Relaxed point defects in RuS4BiCu (P21)

Each is one defect in a periodic cell, named by the atoms that it adds and removes. Nearby atoms may have rearranged, and its site needn't be the most stable one. Unless it was free, the lattice is the bulk crystal's, which may come from another functional.

Cu in place of one S atom (Bi8Cu9Ru8S31, charge +2, atomic moments summing to 0.9 μB), loosely relaxed in r2SCAN:
56
Lattice="4.1424 -5.6936 8.93 -4.1424 -5.6936 -8.93 11.3195 0 1.73" pbc="T T T"
S -0.715 -5.404 -5.984
S 5.013 -5.413 -5.138
Bi 2.419 -5.563 -4.851
Bi 8.019 -5.644 -4.017
Bi -0.837 -8.433 -3.335
Bi -0.938 -2.726 -3.316
S -0.657 -5.934 -2.61
Bi 4.631 -8.379 -2.435
Bi 4.722 -2.844 -2.351
S 2.028 -8.176 -2.175
S 2.129 -2.826 -2.066
S 4.832 -5.919 -1.592
S 7.819 -8.246 -1.332
Cu 1.094 -6.223 -1.294
Cu 7.023 -6.198 -1.283
S 7.771 -2.612 -1.298
S 2.172 -10.697 -0.28
Ru 1.46 -8.562 0.085
S 4.976 -9.192 0.205
S 4.938 -3.514 0.315
Ru 1.37 -2.787 0.308
S 1.899 -5.149 0.421
S 0.632 -0.603 0.517
Ru 4.183 -11.37 0.629
S 7.788 -10.722 0.598
S 7.808 -5.002 0.603
Ru 4.188 -5.722 0.784
S 10.638 -9.177 1.048
Ru 7.086 -8.521 0.962
S 3.492 -7.919 1.066
S 10.637 -3.445 1.072
Ru 7.079 -2.839 1.072
S 3.464 -2.171 1.123
Ru 9.848 -5.636 1.3
S 6.326 -6.351 1.432
S 6.293 -0.642 1.47
S 9.143 -7.844 1.809
S 9.135 -2.158 1.878
Cu 4.122 -8.988 3.017
Cu 4.275 -3.339 2.987
S 3.72 -5.517 3.131
Cu 11.616 -6.36 3.207
S 6.336 -8.811 3.276
S 6.482 -3.185 3.386
S 9.462 -5.357 3.651
Cu 9.855 -9.006 3.808
Cu 9.844 -3.152 3.884
S 11.98 -8.463 4.08
Bi 6.78 -5.696 4.109
S 11.985 -2.777 4.337
Bi 12.512 -5.192 5.463
S 3.485 -5.941 6.395
Cu 5.656 -6.373 6.774
S 9.062 -5.998 7.241
Cu 11.253 -6.184 7.636
Ru 13.994 -5.654 10.369

Cu in place of one S atom (Bi8Cu9Ru8S31, charge -2, atomic moments summing to 0.8 μB), relaxed in r2SCAN:
56
Lattice="4.1424 -5.6936 8.93 -4.1424 -5.6936 -8.93 11.3195 0 1.73" pbc="T T T"
Cu -0.634 -6.551 -5.918
S 5.005 -5.44 -5.062
Bi 2.42 -5.641 -4.861
Bi -1.022 -8.308 -3.395
Bi 8.909 -4.919 -3.258
Bi -0.826 -2.633 -3.237
S -0.647 -5.882 -2.475
Bi 4.772 -8.368 -2.418
Bi 4.769 -2.761 -2.403
S 2.157 -8.274 -2.168
Cu 1.554 -6.14 -2.129
S 2.156 -2.516 -2.12
S 4.973 -5.885 -1.65
Cu 7.208 -5.94 -1.417
S 7.713 -8.146 -1.267
S 7.859 -2.444 -1.221
S 2.116 -10.693 -0.194
S 2.179 -4.966 -0.218
S 4.97 -9.17 0.249
Ru 1.406 -8.453 0.19
Ru 1.428 -2.78 0.221
S 5.017 -3.489 0.278
Ru 4.232 -11.328 0.599
S 7.841 -10.665 0.632
S 0.661 -6.291 0.557
S 7.819 -4.995 0.637
Ru 4.233 -5.652 0.651
S 0.659 -0.568 0.715
Ru 7.048 -8.506 1.05
S 3.474 -7.867 1.063
Ru 7.091 -2.807 1.059
S 3.436 -2.073 1.092
S 10.619 -9.122 1.172
S 10.652 -3.455 1.153
S 6.306 -6.329 1.447
S 6.302 -0.621 1.413
Ru 9.875 -11.316 1.519
Ru 9.866 -5.627 1.527
S 9.158 -2.12 1.934
S 9.111 -7.83 1.974
Cu 4.02 -9.718 2.897
S 3.53 -5.408 2.972
Cu 4.085 -3.236 3.086
S 6.132 -8.909 3.275
S 6.326 -3.126 3.341
S 9.185 -5.359 3.839
Cu 9.775 -9.025 3.887
Cu 9.782 -3.19 3.917
Bi 6.593 -5.609 4.127
S 11.944 -8.686 4.182
S 11.984 -3.14 4.226
Bi 12.234 -5.632 4.958
S 3.472 -5.733 6.403
Cu 5.646 -6.071 6.76
S 9.111 -5.931 7.231
Cu 11.318 -6.002 7.592

Ru in place of one Bi atom (Bi7Cu8Ru9S32, charge +1, atomic moments summing to 1.8 μB), loosely relaxed in r2SCAN:
56
Lattice="4.1424 -5.6936 8.93 -4.1424 -5.6936 -8.93 11.3195 0 1.73" pbc="T T T"
Ru 0.075 -5.664 -8.241
Ru 5.753 -5.668 -7.366
S -0.623 -5.385 -5.917
S 5.048 -5.434 -5.047
Bi 2.451 -5.581 -4.802
Bi 8.118 -5.248 -3.831
Bi -0.948 -8.493 -3.261
Bi -0.904 -2.668 -3.252
S -0.698 -5.958 -2.538
Bi 4.779 -8.418 -2.369
Bi 4.749 -2.714 -2.354
Cu 1.507 -6.188 -2.226
S 2.168 -8.32 -2.127
S 2.16 -2.485 -2.101
S 5.027 -5.938 -1.6
S 7.783 -8.27 -1.267
Cu 7.243 -6.101 -1.3
S 7.817 -2.564 -1.245
S 2.195 -5.008 -0.33
S 2.134 -10.715 -0.136
Ru 1.434 -8.485 0.2
S 4.991 -9.174 0.288
S 4.982 -3.478 0.303
Ru 1.437 -2.847 0.253
S 0.703 -6.291 0.544
S 7.832 -10.715 0.666
Ru 4.192 -5.658 0.679
S 7.819 -5.024 0.68
S 0.65 -0.632 0.723
Ru 7.091 -8.517 1.083
S 3.487 -7.868 1.088
S 10.662 -3.483 1.107
Ru 7.093 -2.835 1.091
S 3.497 -2.171 1.131
S 10.654 -9.166 1.151
S 6.316 -6.334 1.515
Ru 9.906 -5.667 1.499
S 6.328 -0.64 1.477
S 9.159 -7.851 1.935
S 9.16 -2.161 1.944
S 3.048 -5.472 2.815
Cu 4.18 -8.943 3.046
Cu 4.175 -3.6 2.99
S 6.376 -8.777 3.392
S 6.335 -3.195 3.371
Cu 9.789 -8.987 3.909
S 9.432 -5.448 3.886
Cu 9.764 -3.219 3.902
S 11.993 -3.515 4.094
S 11.936 -8.456 4.244
Bi 6.796 -5.645 4.177
Ru 12.104 -5.789 4.435
S 3.48 -5.89 6.452
Cu 5.684 -6.032 6.776
S 9.108 -5.912 7.308
Cu 11.281 -6.154 7.66

Ru in place of one Bi atom (Bi7Cu8Ru9S32, charge +3), loosely relaxed in r2SCAN:
56
Lattice="4.1424 -5.6936 8.93 -4.1424 -5.6936 -8.93 11.3195 0 1.73" pbc="T T T"
S -0.672 -5.36 -5.957
S 5.039 -5.464 -5.051
Bi 2.43 -5.574 -4.81
Bi 8.076 -5.214 -3.838
Bi -0.969 -8.5 -3.262
Bi -0.924 -2.653 -3.273
S -0.725 -5.97 -2.549
Bi 4.799 -8.399 -2.355
Cu 1.482 -6.248 -2.255
Bi 4.73 -2.715 -2.338
S 2.185 -8.355 -2.127
S 2.146 -2.438 -2.071
S 5.068 -5.949 -1.558
S 7.764 -8.282 -1.273
Cu 7.292 -6.101 -1.272
S 7.795 -2.569 -1.251
S 2.187 -5.005 -0.362
S 2.116 -10.726 -0.141
Ru 1.43 -8.487 0.192
S 4.982 -9.166 0.296
S 4.972 -3.464 0.301
Ru 1.421 -2.85 0.265
S 0.715 -6.296 0.495
Ru 4.205 -11.348 0.675
S 7.816 -10.705 0.671
Ru 4.165 -5.65 0.686
S 7.8 -5.018 0.714
S 0.637 -0.63 0.723
S 10.644 -9.163 1.142
Ru 7.088 -8.505 1.09
S 3.478 -7.868 1.08
S 10.653 -3.47 1.071
Ru 7.083 -2.829 1.092
S 3.487 -2.167 1.123
Ru 9.915 -5.667 1.502
S 6.32 -0.631 1.48
Ru 9.881 -11.347 1.561
S 6.319 -6.322 1.561
S 9.16 -7.845 1.916
S 9.155 -2.15 1.916
S 3.014 -5.384 2.726
Cu 4.221 -8.965 3.036
Cu 4.181 -3.55 3.013
S 6.398 -8.754 3.407
S 6.355 -3.194 3.376
S 9.619 -5.354 3.847
Cu 9.781 -9.024 3.873
Cu 9.792 -3.115 3.901
S 11.996 -3.548 4.081
S 11.899 -8.375 4.199
Bi 6.893 -5.624 4.22
Ru 12.102 -5.874 4.396
S 3.446 -5.865 6.431
Cu 5.654 -5.999 6.74
S 9.138 -5.929 7.313
Cu 11.333 -6.125 7.651

Ru in place of one Bi atom (Bi7Cu8Ru9S32, charge -1), loosely relaxed in r2SCAN:
56
Lattice="4.1424 -5.6936 8.93 -4.1424 -5.6936 -8.93 11.3195 0 1.73" pbc="T T T"
Ru 5.749 -5.659 -7.354
S -0.609 -5.349 -5.938
S 5.023 -5.431 -5.034
Bi 2.419 -5.589 -4.8
Bi 8.134 -5.312 -3.87
Bi -0.966 -8.523 -3.303
Bi -0.894 -2.663 -3.25
S -0.694 -5.965 -2.549
Bi 4.796 -8.414 -2.399
Bi 4.738 -2.725 -2.37
Cu 1.511 -6.167 -2.21
S 2.164 -8.305 -2.142
S 2.153 -2.499 -2.123
S 5.022 -5.919 -1.604
S 7.764 -8.261 -1.263
Cu 7.244 -6.079 -1.32
S 7.829 -2.558 -1.254
S 2.198 -5.001 -0.306
S 2.146 -10.703 -0.157
Ru 1.438 -8.483 0.197
Ru 1.448 -2.824 0.227
S 4.996 -9.173 0.272
S 4.981 -3.478 0.308
S 0.689 -6.278 0.603
Ru 4.228 -11.356 0.674
S 7.835 -10.708 0.669
Ru 4.217 -5.662 0.683
S 7.827 -5.016 0.667
S 0.659 -0.645 0.692
S 10.658 -9.156 1.148
Ru 7.089 -8.51 1.084
S 3.492 -7.855 1.071
S 10.677 -3.474 1.129
Ru 7.095 -2.828 1.083
S 3.495 -2.171 1.122
S 6.309 -6.33 1.507
Ru 9.909 -5.651 1.493
S 6.323 -0.644 1.47
S 9.157 -7.838 1.942
S 9.154 -2.164 1.968
S 3.03 -5.627 2.939
Cu 4.136 -3.737 2.986
Cu 4.134 -8.873 3.059
S 6.292 -3.211 3.341
S 6.349 -8.787 3.384
Cu 9.768 -8.984 3.913
S 9.429 -5.395 3.882
Cu 9.896 -3.154 3.915
S 11.93 -8.535 4.232
Bi 6.81 -5.645 4.17
S 12.08 -3.473 4.194
Ru 12.037 -5.774 4.46
S 3.477 -5.886 6.48
Cu 5.69 -6.034 6.765
S 9.11 -5.914 7.288
Cu 11.278 -6.154 7.663

Ru in place of one Bi atom (Bi7Cu8Ru9S32, charge +2, atomic moments summing to 0.9 μB), loosely relaxed in r2SCAN:
56
Lattice="4.1424 -5.6936 8.93 -4.1424 -5.6936 -8.93 11.3195 0 1.73" pbc="T T T"
S -0.627 -5.358 -5.945
S 5.044 -5.451 -5.049
Bi 2.44 -5.594 -4.809
Bi 8.108 -5.215 -3.834
Bi -0.961 -8.502 -3.265
Bi -0.908 -2.647 -3.273
S -0.711 -5.96 -2.551
Bi 4.785 -8.404 -2.369
Bi 4.734 -2.733 -2.345
Cu 1.486 -6.229 -2.234
S 2.179 -8.344 -2.13
S 2.152 -2.427 -2.062
S 5.021 -5.934 -1.603
S 7.769 -8.262 -1.272
Cu 7.236 -6.093 -1.295
S 7.81 -2.57 -1.262
S 2.194 -5.006 -0.338
S 2.127 -10.711 -0.133
Ru 1.433 -8.475 0.204
S 4.988 -9.165 0.281
S 4.975 -3.473 0.304
Ru 1.429 -2.847 0.273
S 0.702 -6.288 0.526
Ru 4.214 -11.35 0.668
S 7.828 -10.701 0.667
Ru 4.185 -5.649 0.674
S 7.808 -5.02 0.683
S 0.647 -0.626 0.728
S 10.654 -9.158 1.144
Ru 7.089 -8.509 1.081
S 3.483 -7.859 1.081
S 10.658 -3.47 1.078
Ru 7.094 -2.829 1.077
S 3.494 -2.167 1.128
S 6.312 -6.323 1.527
Ru 9.905 -5.662 1.491
S 6.33 -0.633 1.47
Ru 9.892 -11.35 1.56
S 9.16 -7.845 1.922
S 9.16 -2.148 1.916
S 3.047 -5.462 2.799
Cu 4.2 -8.921 3.032
Cu 4.189 -3.604 3.005
S 6.389 -8.773 3.402
S 6.348 -3.179 3.36
Cu 9.773 -9.002 3.89
S 9.506 -5.388 3.854
Cu 9.764 -3.149 3.895
S 11.976 -3.542 4.08
S 11.908 -8.422 4.224
Bi 6.843 -5.623 4.184
Ru 12.082 -5.814 4.421
S 3.464 -5.864 6.442
Cu 5.672 -5.976 6.756
S 9.147 -5.94 7.316
Cu 11.344 -6.129 7.642

Ru in place of one Cu atom (Bi8Cu7Ru9S32, charge +1), loosely relaxed in r2SCAN:
56
Lattice="4.1424 -5.6936 8.93 -4.1424 -5.6936 -8.93 11.3195 0 1.73" pbc="T T T"
S -0.514 -5.08 -6.09
S 5.001 -5.295 -5.067
Bi 2.338 -5.437 -4.821
Bi 8.211 -5.621 -3.926
Bi -0.912 -8.485 -3.247
Bi -0.964 -2.72 -3.15
S -0.687 -5.96 -2.552
Bi 4.728 -8.375 -2.46
Bi 4.771 -2.769 -2.354
S 2.121 -8.252 -2.169
Cu 1.517 -6.097 -2.198
S 2.166 -2.589 -2.144
S 5.014 -5.892 -1.646
Cu 7.226 -6.118 -1.325
S 7.822 -8.275 -1.247
S 7.78 -2.549 -1.209
S 2.183 -10.71 -0.244
S 2.174 -5.014 -0.228
S 5.053 -9.216 0.166
Ru 1.456 -8.513 0.151
Ru 1.444 -2.818 0.219
S 5.002 -3.483 0.33
Ru 4.251 -11.356 0.621
S 0.672 -6.334 0.561
Ru 4.236 -5.688 0.63
S 0.679 -0.627 0.612
S 7.83 -10.713 0.687
S 7.835 -5.009 0.653
S 3.513 -7.876 0.919
Ru 7.05 -8.519 1.068
Ru 7.096 -2.812 1.115
S 3.5 -2.174 1.126
S 10.639 -9.177 1.157
S 10.668 -3.489 1.2
S 6.335 -6.323 1.438
Ru 9.892 -5.675 1.507
S 6.328 -0.638 1.481
Ru 9.893 -11.35 1.563
S 9.155 -7.855 1.97
S 9.159 -2.158 2.005
S 3.465 -5.744 3.01
Cu 4.203 -3.577 3.001
Ru 3.575 -8.46 3.099
S 5.959 -8.666 3.257
S 6.345 -3.141 3.405
S 9.239 -5.425 3.831
Cu 9.927 -8.896 3.95
Cu 9.878 -3.275 3.924
Bi 6.635 -5.623 4.129
S 12.234 -8.774 4.272
S 12.093 -3.11 4.262
Bi 12.158 -5.631 4.984
S 3.476 -5.935 6.472
Cu 5.682 -6.146 6.777
S 9.136 -5.955 7.23
Cu 11.332 -6.093 7.644

Ru in place of one Cu atom (Bi8Cu7Ru9S32, charge -1), loosely relaxed in r2SCAN:
56
Lattice="4.1424 -5.6936 8.93 -4.1424 -5.6936 -8.93 11.3195 0 1.73" pbc="T T T"
Ru 0.084 -5.69 -8.262
Ru 5.751 -5.709 -7.384
S -0.566 -5.427 -5.936
S 4.911 -5.463 -5.07
Bi 2.272 -5.55 -4.847
Bi 8.208 -5.594 -3.862
Bi -0.569 -2.539 -3.676
Bi -0.895 -8.478 -3.226
S -0.716 -5.986 -2.512
Bi 4.704 -8.461 -2.388
Bi 4.857 -2.732 -2.394
Cu 1.489 -6.109 -2.183
S 2.128 -8.244 -2.062
S 2.159 -2.613 -2.134
S 4.973 -5.937 -1.653
S 7.799 -8.313 -1.327
Cu 7.209 -6.148 -1.258
S 7.82 -2.633 -1.322
S 2.116 -5.012 -0.222
S 2.162 -10.708 -0.129
Ru 1.41 -2.832 0.225
S 4.991 -9.234 0.3
Ru 1.438 -8.519 0.282
S 5.007 -3.484 0.264
S 7.848 -10.778 0.635
S 0.638 -6.346 0.595
Ru 4.203 -5.682 0.619
S 7.826 -5.026 0.711
S 0.655 -0.649 0.661
Ru 7.11 -8.606 0.984
S 3.51 -7.85 1.13
S 10.643 -3.49 1.089
Ru 7.092 -2.862 1.059
S 3.489 -2.185 1.067
S 10.665 -9.207 1.178
S 6.257 -6.486 1.337
S 6.329 -0.673 1.438
Ru 9.854 -5.709 1.53
S 9.15 -7.898 1.919
S 9.169 -2.221 1.943
S 3.339 -5.18 2.916
Ru 4.762 -6.965 2.978
Cu 4.135 -3.056 3.108
S 6.443 -8.722 3.317
S 6.339 -3.057 3.398
S 9.152 -5.45 3.839
Cu 9.789 -9.061 3.896
Cu 9.743 -3.291 3.928
S 11.964 -3.099 4.239
S 11.977 -8.805 4.276
Bi 6.516 -5.45 4.488
Bi 12.041 -5.602 4.98
S 3.474 -5.89 6.456
Cu 5.655 -6.177 6.924
S 9.088 -5.906 7.277
Cu 11.279 -6.224 7.629

Ru in place of one Cu atom (Bi8Cu7Ru9S32, charge -3), loosely relaxed in r2SCAN:
56
Lattice="4.1424 -5.6936 8.93 -4.1424 -5.6936 -8.93 11.3195 0 1.73" pbc="T T T"
Ru 5.728 -5.679 -7.309
S -0.38 -4.958 -6.111
S 4.92 -5.336 -5.047
Bi 2.226 -5.351 -4.818
Bi 8.829 -6.449 -3.534
Bi -0.946 -8.479 -3.301
Bi -0.924 -2.783 -3.217
Bi 4.698 -8.303 -2.528
S -0.702 -5.931 -2.51
Bi 4.791 -2.772 -2.417
Cu 1.554 -6.043 -2.303
S 2.097 -8.241 -2.182
S 2.134 -2.53 -2.151
S 5.005 -5.835 -1.684
Cu 7.227 -6.006 -1.42
S 7.739 -2.562 -1.273
S 7.789 -8.255 -1.239
S 2.158 -4.993 -0.277
S 2.133 -10.705 -0.175
S 5.063 -9.201 0.118
Ru 1.443 -8.474 0.191
Ru 1.431 -2.815 0.219
S 4.996 -3.466 0.274
S 0.668 -6.326 0.532
Ru 4.263 -11.327 0.613
Ru 4.23 -5.66 0.563
S 7.835 -5.014 0.631
S 7.834 -10.707 0.694
S 0.69 -0.625 0.747
S 3.525 -7.839 0.857
Ru 7.032 -8.499 1.071
Ru 7.074 -2.828 1.067
S 3.477 -2.143 1.112
S 10.62 -9.194 1.277
S 10.653 -3.511 1.256
S 6.312 -6.309 1.395
S 6.314 -0.651 1.434
Ru 9.881 -5.688 1.535
S 9.118 -7.867 2.035
S 9.132 -2.168 1.999
S 3.488 -5.634 2.95
Ru 3.615 -8.377 3.104
Cu 4.067 -3.354 3.076
S 5.981 -8.552 3.266
S 6.289 -3.149 3.351
S 9.203 -5.431 3.854
Cu 9.78 -3.272 3.925
Cu 10.129 -9.097 3.992
Bi 6.575 -5.638 4.16
S 11.995 -3.217 4.194
S 12.337 -8.636 4.311
Bi 12.19 -5.87 4.989
S 3.458 -5.931 6.488
Cu 5.671 -6.067 6.786
S 9.104 -5.948 7.2
Cu 11.306 -6.102 7.647

Ru in place of one Cu atom (Bi8Cu7Ru9S32, charge -2, atomic moments summing to 0.8 μB), loosely relaxed in r2SCAN:
56
Lattice="4.1424 -5.6936 8.93 -4.1424 -5.6936 -8.93 11.3195 0 1.73" pbc="T T T"
Ru 5.731 -5.666 -7.306
S -0.388 -4.969 -6.101
S 4.915 -5.336 -5.046
Bi 2.237 -5.369 -4.826
Bi 8.811 -6.455 -3.527
Bi -0.927 -8.498 -3.304
Bi -0.934 -2.73 -3.195
Bi 4.695 -8.342 -2.504
S -0.693 -5.958 -2.529
Bi 4.788 -2.765 -2.408
Cu 1.551 -6.081 -2.281
S 2.1 -8.268 -2.171
S 2.147 -2.533 -2.164
S 4.991 -5.867 -1.674
Cu 7.209 -6.041 -1.406
S 7.799 -8.263 -1.251
S 7.759 -2.538 -1.257
S 2.155 -4.996 -0.282
S 2.136 -10.704 -0.168
S 5.054 -9.195 0.133
Ru 1.444 -8.47 0.196
Ru 1.427 -2.816 0.197
S 4.996 -3.46 0.274
S 0.663 -6.321 0.524
Ru 4.263 -11.333 0.616
Ru 4.22 -5.655 0.577
S 7.828 -5.006 0.622
S 7.839 -10.695 0.693
S 0.694 -0.626 0.753
S 3.517 -7.83 0.879
Ru 7.035 -8.493 1.061
Ru 7.08 -2.812 1.073
S 3.482 -2.152 1.094
S 10.652 -3.502 1.215
S 10.621 -9.182 1.271
S 6.31 -6.3 1.396
S 6.32 -0.636 1.443
Ru 9.877 -5.684 1.507
S 9.12 -7.86 2.031
S 9.138 -2.159 1.994
S 3.477 -5.622 2.961
Ru 3.619 -8.386 3.102
Cu 4.065 -3.349 3.068
S 5.988 -8.57 3.262
S 6.29 -3.136 3.356
S 9.195 -5.428 3.836
Cu 9.774 -3.275 3.913
Cu 10.15 -9.116 4.003
Bi 6.577 -5.63 4.136
S 11.985 -3.218 4.176
S 12.337 -8.623 4.321
Bi 12.174 -5.859 4.976
S 3.468 -5.918 6.503
Cu 5.677 -6.077 6.797
S 9.107 -5.941 7.205
Cu 11.308 -6.085 7.651

Ru in place of one S atom (Bi8Cu8Ru9S31, charge +2), loosely relaxed in r2SCAN:
56
Lattice="4.1424 -5.6936 8.93 -4.1424 -5.6936 -8.93 11.3195 0 1.73" pbc="T T T"
S -0.702 -5.435 -5.952
S 5.109 -5.214 -5.16
Bi 2.518 -5.494 -4.813
Bi 8.028 -5.769 -3.95
Bi -0.891 -8.446 -3.394
Bi -0.913 -2.707 -3.324
S -0.671 -5.929 -2.658
Bi 4.632 -8.352 -2.44
Bi 4.743 -2.81 -2.315
S 2.023 -8.198 -2.2
S 2.163 -2.85 -2.037
S 4.807 -5.91 -1.583
S 7.772 -8.255 -1.34
Cu 1.057 -6.301 -1.339
Cu 7.006 -6.206 -1.272
S 7.798 -2.62 -1.304
S 2.172 -10.73 -0.254
Ru 1.43 -8.546 0.056
S 4.959 -9.182 0.219
S 4.939 -3.506 0.339
Ru 1.374 -2.819 0.315
S 1.816 -5.229 0.427
S 0.65 -0.62 0.54
S 7.8 -10.719 0.6
S 7.799 -4.977 0.609
Ru 4.189 -11.367 0.66
Ru 4.154 -5.717 0.773
S 10.644 -9.173 1
Ru 7.075 -8.513 0.976
S 3.467 -7.904 1.053
S 10.661 -3.422 1.063
Ru 7.101 -2.826 1.09
S 3.476 -2.181 1.149
Ru 9.88 -5.614 1.27
S 6.306 -6.342 1.399
Ru 9.877 -11.324 1.455
S 6.315 -0.623 1.502
S 9.136 -7.796 1.734
S 9.149 -2.126 1.887
Cu 4.107 -9.018 2.988
Cu 4.352 -3.328 3.002
S 3.743 -5.493 3.13
S 6.315 -8.765 3.284
Ru 11.47 -6.559 3.345
S 6.555 -3.191 3.411
S 9.504 -5.312 3.592
Cu 9.831 -8.709 3.718
Cu 9.829 -3.094 3.894
S 12.02 -8.62 4.053
Bi 6.721 -5.738 4.102
S 11.987 -2.797 4.347
Bi 12.449 -5.318 5.41
S 3.492 -5.929 6.392
Cu 5.627 -6.432 6.769
S 9.075 -5.992 7.278
Cu 11.261 -6.201 7.666

Ru in place of one S atom (Bi8Cu8Ru9S31, charge +4), loosely relaxed in r2SCAN:
56
Lattice="4.1424 -5.6936 8.93 -4.1424 -5.6936 -8.93 11.3195 0 1.73" pbc="T T T"
Ru 5.668 -5.617 -7.253
Ru 0.237 -6.573 -6.116
Bi -2.421 -5.662 -5.614
S 4.899 -5.476 -4.965
Bi 2.287 -5.363 -4.492
Bi -0.97 -8.392 -3.183
Bi -0.96 -2.642 -3.205
Bi 4.784 -8.147 -2.561
S -0.666 -5.891 -2.45
Bi 4.817 -2.844 -2.426
S 2.172 -8.314 -2.223
S 2.187 -2.498 -2.125
Cu 1.524 -6.233 -1.978
S 4.989 -5.731 -1.605
Cu 7.217 -5.971 -1.377
S 7.784 -8.107 -1.165
S 7.749 -2.524 -1.232
S 2.078 -10.636 -0.22
S 2.138 -4.957 -0.152
S 5.018 -9.062 0.024
Ru 1.419 -8.468 0.18
Ru 1.427 -2.758 0.22
S 4.959 -3.461 0.321
S 0.632 -6.268 0.618
Ru 4.203 -5.622 0.687
S 7.787 -4.962 0.673
S 0.683 -0.589 0.719
S 7.803 -10.62 0.82
S 3.468 -1.982 0.95
S 3.506 -7.883 0.959
Ru 7.04 -8.471 1.145
S 10.606 -3.407 1.119
Ru 7.03 -2.757 1.058
S 10.576 -9.102 1.249
S 6.148 -0.617 1.318
S 6.289 -6.247 1.511
Ru 9.832 -5.614 1.541
S 9.105 -2.124 1.975
S 9.111 -7.79 2.058
Cu 4.071 -9.7 2.5
S 3.456 -5.545 3.034
Cu 4.042 -3.448 3.197
S 5.996 -8.796 3.258
S 6.188 -2.833 3.323
S 9.022 -5.321 3.848
Cu 10.021 -9.216 3.887
Cu 9.848 -3.28 3.868
Bi 6.425 -5.391 4.125
S 12.185 -8.842 4.216
S 12.023 -3.077 4.229
Bi 12.183 -5.584 4.975
S 3.362 -5.846 6.564
Cu 5.544 -6.16 6.814
S 9.301 -5.926 7.123
Cu 11.486 -6.012 7.744
Ru 8.374 -5.601 9.173

Ru in place of one S atom (Bi8Cu8Ru9S31, charge -2), loosely relaxed in r2SCAN:
56
Lattice="4.1424 -5.6936 8.93 -4.1424 -5.6936 -8.93 11.3195 0 1.73" pbc="T T T"
S -0.703 -5.437 -5.967
S 5.093 -5.22 -5.151
Bi 2.493 -5.56 -4.774
Bi 8 -5.658 -3.985
Bi -0.946 -8.373 -3.363
Bi -0.95 -2.769 -3.285
S -0.663 -5.901 -2.636
Bi 4.596 -8.416 -2.442
Bi 4.749 -2.837 -2.352
S 2.007 -8.218 -2.259
S 2.162 -2.809 -2.041
S 4.83 -5.933 -1.635
Cu 7.063 -6.072 -1.392
S 7.742 -8.198 -1.293
Cu 1.088 -6.346 -1.349
S 7.764 -2.563 -1.264
S 2.18 -10.765 -0.3
Ru 1.452 -8.608 0.065
S 4.965 -9.203 0.243
S 1.881 -5.18 0.307
S 4.96 -3.528 0.329
Ru 1.38 -2.828 0.317
S 0.652 -0.647 0.51
S 7.8 -10.714 0.623
S 7.777 -5.013 0.565
Ru 4.2 -0.021 0.649
Ru 4.196 -5.699 0.757
S 10.673 -9.186 1.039
Ru 7.065 -8.53 1.012
S 3.448 -7.887 1.054
S 10.644 -3.481 1.136
Ru 7.077 -2.833 1.09
S 3.469 -2.189 1.117
S 6.293 -6.348 1.434
Ru 9.819 -5.622 1.355
Ru 9.873 -11.34 1.459
S 6.3 -0.64 1.501
S 9.121 -7.79 1.786
S 9.137 -2.14 1.925
Cu 4.053 -8.974 3.027
Cu 4.268 -3.224 3.049
S 3.745 -5.428 3.097
Ru 11.624 -6.549 3.224
S 6.284 -8.813 3.322
S 6.481 -3.15 3.416
Cu 9.867 -8.715 3.732
S 9.495 -5.374 3.67
Cu 9.814 -3.126 3.95
S 12.061 -8.693 4.06
Bi 6.747 -5.671 4.145
S 12.005 -2.848 4.359
Bi 12.465 -5.333 5.306
S 3.48 -5.986 6.389
Cu 5.659 -6.372 6.732
S 9.119 -6.016 7.283
Cu 11.332 -6.092 7.615

Ru in place of one S atom (Bi8Cu8Ru9S31, charge -4), loosely relaxed in r2SCAN:
56
Lattice="4.1424 -5.6936 8.93 -4.1424 -5.6936 -8.93 11.3195 0 1.73" pbc="T T T"
S -0.744 -5.373 -6.021
S 5.095 -5.112 -5.225
Bi 2.553 -5.981 -4.725
Bi 7.925 -5.572 -4.038
Bi -0.949 -8.348 -3.452
Bi -0.899 -2.713 -3.344
S -0.631 -5.873 -2.705
Bi 4.59 -8.38 -2.494
Bi 4.865 -2.88 -2.366
S 2.009 -8.128 -2.302
S 2.228 -2.878 -2.082
S 4.84 -5.935 -1.59
Cu 7.066 -5.999 -1.385
S 7.727 -8.127 -1.35
Cu 1.05 -6.325 -1.322
S 7.813 -2.584 -1.308
S 2.192 -10.746 -0.363
Ru 1.421 -8.586 0.015
S 4.969 -9.191 0.193
S 1.928 -5.139 0.29
Ru 1.397 -2.798 0.284
S 4.956 -3.525 0.443
S 0.66 -0.617 0.458
S 7.808 -10.691 0.558
S 7.741 -4.982 0.595
Ru 4.199 -5.701 0.825
Ru 7.064 -8.513 0.931
S 10.682 -9.162 0.964
S 3.427 -7.866 1.012
S 10.673 -3.449 1.053
Ru 7.097 -2.764 1.11
S 3.468 -2.158 1.147
Ru 9.849 -5.588 1.255
Ru 9.887 -11.299 1.417
S 6.349 -6.338 1.539
S 6.315 -0.599 1.458
S 9.131 -7.768 1.718
S 9.156 -2.089 1.875
Cu 4.023 -8.934 2.972
S 3.719 -5.433 3.132
Cu 4.4 -3.315 3.06
S 6.242 -8.913 3.218
Ru 11.642 -6.472 3.197
S 6.554 -2.976 3.438
S 9.67 -5.229 3.561
S 11.917 -8.622 3.94
Cu 9.586 -8.457 3.865
Cu 9.819 -2.981 3.913
S 12.023 -2.78 4.326
Bi 7.376 -6.68 4.424
Bi 12.468 -5.263 5.31
S 3.532 -5.96 6.365
Cu 5.699 -6.445 6.689
S 9.154 -6.017 7.25
Cu 11.374 -6.111 7.572
Ru 8.351 -5.694 9.53
